Relaxed surfaces of Ca2Ba2Sr2Cl4H7F (Pmm2)

Miller indices refer to the conventional cell with roughly a = 4.1 Å, b = 4.1 Å, c = 20.0 Å. A slab's termination, or an adsorbate's site, needn't be the most stable one. Unless it was free, the lattice is the bulk crystal's, which may come from another functional.

A (001) slab (2 Ba, 2 Ca, 4 Cl, 1 F, 7 H and 2 Sr atoms), relaxed in r2SCAN with the first 8 atoms held:
18
Lattice="4.1051 0 0 0 4.1135 0 0 0 33.7096" pbc="T T F"
H 2.053 0 13.331
H 0 2.057 13.331
Sr 0 0 14.771
Cl 2.053 2.057 15.775
Cl 0 0 17.922
Ba 2.053 2.057 19.108
H 2.053 0 20.705
H 0 2.057 20.746
Cl 2.053 2.057 7.878
Ba 0 0 9.084
H 2.053 0 10.711
H 0 2.057 10.71
Ca 2.053 2.057 12.035
Ca 0 0 22.079
F 2.053 0 23.34
H 0 2.057 23.356
Sr 2.053 2.057 24.752
Cl 0 0 25.879
